Relaxed surfaces of ThOs4Si4Na2 (I4/mmm)

Miller indices refer to the conventional cell with roughly a = 4.2 Å, c = 23.3 Å. A slab's termination, or an adsorbate's site, needn't be the most stable one. Unless it was free, the lattice is the bulk crystal's, which may come from another functional.

A (001) slab (2 Na, 4 Os, 4 Si and 1 Th atoms), relaxed in r2SCAN:
11
Lattice="4.2353 0 0 0 4.2353 0 0 0 24.9858" pbc="T T F"
Na 0 0 7.872
Si 2.118 2.118 9.03
Os 2.118 0 10.104
Os 0 2.118 10.104
Si 0 0 11.216
Th 2.118 2.118 12.493
Si 0 0 13.77
Os 2.118 0 14.882
Os 0 2.118 14.882
Si 2.118 2.118 15.956
Na 0 0 17.114

A (114) slab (8 Na, 16 Os, 16 Si and 4 Th atoms), relaxed in r2SCAN:
44
Lattice="5.9896 0 0 2.9948 12.8283 0 0 0 25.6246" pbc="T T F"
Na 2.995 3.974 7.678
Si 5.99 2.828 8.05
Si 2.995 10.338 8.325
Os 1.699 1.408 8.829
Os 4.29 1.408 8.829
Th 5.99 11.478 9.005
Na 5.99 5.911 9.065
Os 4.552 8.769 9.13
Os 7.427 8.769 9.13
Si 2.995 12.613 9.432
Si 2.995 7.052 9.731
Si 2.995 1.75 10.782
Si 5.99 8.953 10.989
Na 5.99 2.745 11.106
Th 2.995 10.039 11.438
Os 4.475 12.819 11.354
Os 7.504 12.819 11.354
Os 4.486 7.217 11.602
Os 7.494 7.217 11.602
Na 2.995 4.549 11.78
Si 5.99 11.166 12.192
Si 5.99 5.577 12.418
Si 5.99 0.26 13.207
Si 2.995 7.499 13.432
Na 2.995 1.288 13.845
Os 4.499 11.448 14.023
Os 7.48 11.448 14.023
Th 5.99 8.626 14.186
Os 1.48 5.846 14.27
Os 4.509 5.846 14.27
Na 5.99 3.092 14.519
Si 2.995 9.712 14.636
Si 2.995 4.087 14.843
Si 5.99 11.613 15.894
Si 5.99 6.052 16.192
Os 4.432 9.896 16.494
Os 7.547 9.896 16.494
Th 2.995 7.188 16.62
Na 2.995 12.754 16.559
Os 1.699 4.429 16.796
Os 4.29 4.429 16.796
Si 5.99 8.327 17.299
Si 5.99 3.008 17.574
Na 2.995 1.863 17.946

A (215) slab (12 Na, 24 Os, 24 Si and 6 Th atoms), relaxed in r2SCAN:
66
Lattice="9.4704 0 0 -4.7352 12.2927 0 0 0 26.0188" pbc="T T F"
Na 5.722 7 7.536
Os 4.161 9.707 8.026
Si 1.926 10.467 8.298
Si -1.07 8.361 8.419
Os 7.669 2.416 8.821
Os -2.904 9.692 8.813
Th 4.651 12.259 8.794
Si 5.721 3.749 9.007
Si 2.774 1.523 9.075
Na -0.928 5.338 9.241
Na 1.95 7.573 9.2
Os 0.91 2.795 9.587
Os 0.03 10.063 9.58
Si -1.838 11.496 9.932
Si 4.768 9 10.187
Th 5.791 0.724 10.333
Os 3.798 3.252 10.265
Os 2.85 10.442 10.498
Si 1.9 4.666 10.696
Si 8.533 2.226 10.949
Na 4.738 6.1 11.135
Os 6.62 3.632 11.215
Os -3.747 10.875 11.343
Na -1.886 8.324 11.389
Si 0.937 9.819 11.76
Si 3.793 12.18 11.863
Os -0.01 4.098 12.029
Th 1.904 1.476 12.13
Os -0.936 11.222 12.168
Si 4.723 2.984 12.496
Si -1.938 5.383 12.523
Os 2.85 4.405 12.897
Na 0.969 6.895 12.87
Na 3.766 9.046 13.149
Os 1.885 11.536 13.121
Si 4.748 0.664 13.522
Si -2.797 10.557 13.496
Th 7.567 2.172 13.889
Os 5.671 4.718 13.851
Os 4.745 11.842 13.99
Si 0.942 3.76 14.156
Si 3.798 6.122 14.259
Na -2.849 7.616 14.63
Os -0.988 5.066 14.676
Os 2.851 0.016 14.804
Na -0.003 9.841 14.884
Si 0.937 1.422 15.07
Si 2.835 11.275 15.323
Os 1.885 5.499 15.52
Th 3.68 2.924 15.685
Os 5.672 0.396 15.754
Si -0.033 6.94 15.832
Si 6.573 4.444 16.087
Os 8.561 0.853 16.431
Os 4.705 5.878 16.439
Na 2.786 8.368 16.819
Na -3.808 10.602 16.778
Si 6.697 2.125 16.943
Si -0.986 12.191 17.011
Os 1.802 1.232 17.198
Th 0.085 3.682 17.225
Os -1.831 6.249 17.206
Si 5.805 7.579 17.6
Si 2.809 5.474 17.721
Os 0.574 6.234 17.993
Na -0.987 8.94 18.483

A (219) slab (14 Na, 28 Os, 28 Si and 7 Th atoms), relaxed in r2SCAN:
77
Lattice="9.4704 0 0 -2.8411 14.1893 0 0 0 26.0554" pbc="T T F"
Na 0.048 0.05 7.78
Si 3.814 12.661 7.932
Os 5.783 11.393 8.09
Os 6.995 6.399 8.583
Si 0.883 10.607 8.596
Si 4.769 7.23 8.651
Th 7.499 9.055 8.682
Os -0.98 11.962 8.754
Na 8.617 3.779 8.893
Na 5.636 1.282 9.23
Si 1.788 5.251 9.263
Os -0.059 6.625 9.342
Os 1.9 12.581 9.273
Si -0.001 14.04 9.337
Os 2.875 7.168 10.005
Si 1.001 8.632 10.02
Th 3.91 10.174 9.996
Os 4.734 13.208 10.068
Si 6.642 11.78 10.205
Na 4.769 4.768 10.358
Si 8.521 1.089 10.817
Na 1.928 2.611 10.813
Si 7.616 6.291 10.842
Os 5.695 7.75 10.794
Os -1.883 13.86 10.784
Os 3.775 0.203 11.507
Os -0.9 8.377 11.539
Si 2.832 12.932 11.469
Th -0.006 11.361 11.593
Si 6.641 9.77 11.698
Os 6.608 0.812 12.208
Na 0.931 5.948 12.198
Si 3.782 7.465 12.18
Os 1.9 8.912 12.249
Si 4.698 2.22 12.343
Na 7.56 3.736 12.394
Os 0.01 1.381 13.005
Th 5.682 12.515 13.028
Si -0.955 14.098 12.972
Os 4.725 9.46 13.05
Si 2.849 10.933 13.084
Na 6.646 7.105 13.661
Si 0.038 8.621 13.712
Os 2.835 1.929 13.807
Os -1.873 10.029 13.847
Si 0.953 3.376 13.875
Na 3.804 4.893 13.858
Si 7.565 1.071 14.357
Os 5.636 2.465 14.516
Os 0.96 10.638 14.548
Th 1.901 13.67 14.462
Si -0.938 12.098 14.587
Si 6.589 4.55 15.214
Na 2.807 8.23 15.243
Si 5.684 9.753 15.238
Os 8.51 3.091 15.261
Os 3.777 11.171 15.272
Na -0.034 6.073 15.698
Si 4.722 13.25 15.851
Si 3.734 2.209 16.036
Os 6.631 11.822 15.987
Th 0.826 0.668 16.06
Os 1.86 3.673 16.05
Os 4.794 4.216 16.714
Si 1.895 10.991 16.719
Si 2.947 5.59 16.792
Na -0.901 9.559 16.825
Os -0.006 12.45 16.782
Na 5.588 7.063 17.163
Os 2.874 13.069 17.301
Th 6.707 1.786 17.373
Si -0.034 3.612 17.404
Si 3.852 0.234 17.46
Os 7.21 4.443 17.472
Os 5.581 13.637 17.966
Si -1.92 12.37 18.124
Na 4.687 10.792 18.275

A (217) slab (14 Na, 28 Os, 28 Si and 7 Th atoms), relaxed in r2SCAN:
77
Lattice="9.4704 0 0 0.947 13.1391 0 0 0 26.297" pbc="T T F"
Na 2.081 7.763 7.801
Os 9.85 10.428 8.018
Os 7.68 2.35 8.103
Si 5.704 3.615 8.116
Na 8.48 5.219 8.161
Si 7.625 11.258 8.169
Th 10.35 13.073 8.42
Si 2.766 1.523 8.517
Si 4.644 9.223 8.553
Os 0.905 2.855 8.825
Os 2.787 10.57 8.788
Os 3.783 3.4 9.428
Os 5.721 11.057 9.497
Si 1.884 4.867 9.645
Na 7.608 8.615 9.623
Na 4.756 6.341 9.732
Si 3.839 12.505 9.676
Th 5.806 0.902 9.849
Si 8.54 2.474 10.246
Si 0.994 10.068 10.249
Os 6.623 3.901 10.304
Os 8.545 11.535 10.356
Os 9.48 4.465 11.088
Os 1.944 12.07 11.163
Si 7.573 5.855 11.312
Si 8.543 0.302 11.482
Na 0.954 7.361 11.538
Na 3.808 9.564 11.51
Th 1.887 1.9 11.578
Si 4.714 3.473 11.651
Si 6.626 11.094 11.692
Os 2.824 4.924 11.86
Os 4.743 12.529 11.924
Os 5.657 5.427 12.649
Os 7.568 12.985 12.783
Si 4.735 1.292 13.01
Si 3.746 6.803 12.957
Th 7.576 2.867 13.148
Na 6.639 8.335 13.143
Na 9.46 10.538 13.154
Si 0.947 4.442 13.287
Si 2.884 12.07 13.34
Os 8.531 5.888 13.514
Os 0.026 0.307 13.648
Os 2.859 0.81 14.437
Os 1.886 6.344 14.373
Si 0.969 2.26 14.646
Si 9.474 7.779 14.605
Th 3.795 3.834 14.719
Si 6.609 5.432 14.815
Na 2.822 9.309 14.787
Na 5.675 11.512 14.759
Si 8.526 13.018 14.985
Os 4.685 6.803 15.133
Os 5.673 1.269 15.209
Os 7.555 7.338 15.941
Os 8.53 1.833 15.993
Si 5.635 8.805 16.048
Si 6.613 3.26 16.05
Th 9.346 4.832 16.448
Si 2.79 6.368 16.621
Na 1.874 12.532 16.565
Si 3.798 0.867 16.652
Na 8.491 10.258 16.674
Os 0.908 7.816 16.8
Os 1.899 2.334 16.869
Os 4.778 2.878 17.472
Os 3.842 8.303 17.509
Si 1.985 9.65 17.744
Si 2.917 4.211 17.78
Th 5.75 5.8 17.877
Na 6.673 0.515 18.136
Si 8.475 7.615 18.128
Si 9.449 2.118 18.181
Os 7.472 3.384 18.194
Os 6.249 8.445 18.279
Na 4.548 11.11 18.496

A (116) slab (10 Na, 20 Os, 20 Si and 5 Th atoms), relaxed in r2SCAN:
55
Lattice="5.9896 0 0 0 14.471 0 0 0 26.5954" pbc="T T F"
Na 2.995 3.645 7.844
Si 0 7.942 7.914
Os 1.537 6.247 8.441
Os 4.452 6.247 8.441
Si 0 13.194 8.602
Si 0 4.454 8.736
Th 2.995 8.911 8.772
Na 2.995 14.35 8.814
Os 1.692 11.638 9.077
Os 4.297 11.638 9.077
Si 0 9.946 9.411
Na 0 1.509 10.196
Si 2.995 6.073 10.283
Os 1.486 4.257 10.595
Os 4.503 4.257 10.595
Th 0 7.057 10.944
Si 2.995 2.461 11.033
Si 2.995 11.646 11.054
Os 1.482 9.812 11.333
Os 4.508 9.812 11.333
Na 0 12.55 11.576
Si 2.995 8.037 11.861
Si 0 4.187 12.469
Na 2.995 14.169 12.633
Os 1.498 2.374 12.888
Os 4.492 2.374 12.888
Si 0 9.736 13.201
Th 2.995 5.174 13.298
Si 0 0.613 13.394
Os 1.498 7.974 13.708
Os 4.492 7.974 13.708
Na 2.995 10.651 13.963
Si 0 6.162 14.127
Si 2.995 2.311 14.735
Na 0 12.269 15.02
Os 1.482 0.536 15.262
Os 4.508 0.536 15.262
Si 2.995 13.174 15.541
Si 2.995 7.887 15.562
Th 0 3.291 15.651
Os 1.486 6.091 16.001
Os 4.503 6.091 16.001
Si 2.995 4.276 16.312
Na 0 8.84 16.399
Si 0 0.402 17.185
Os 1.692 13.181 17.518
Os 4.297 13.181 17.518
Th 2.995 1.437 17.823
Na 2.995 10.469 17.782
Si 0 5.894 17.859
Si 0 11.626 17.993
Os 1.537 4.101 18.155
Os 4.452 4.101 18.155
Si 0 2.406 18.681
Na 2.995 6.703 18.751
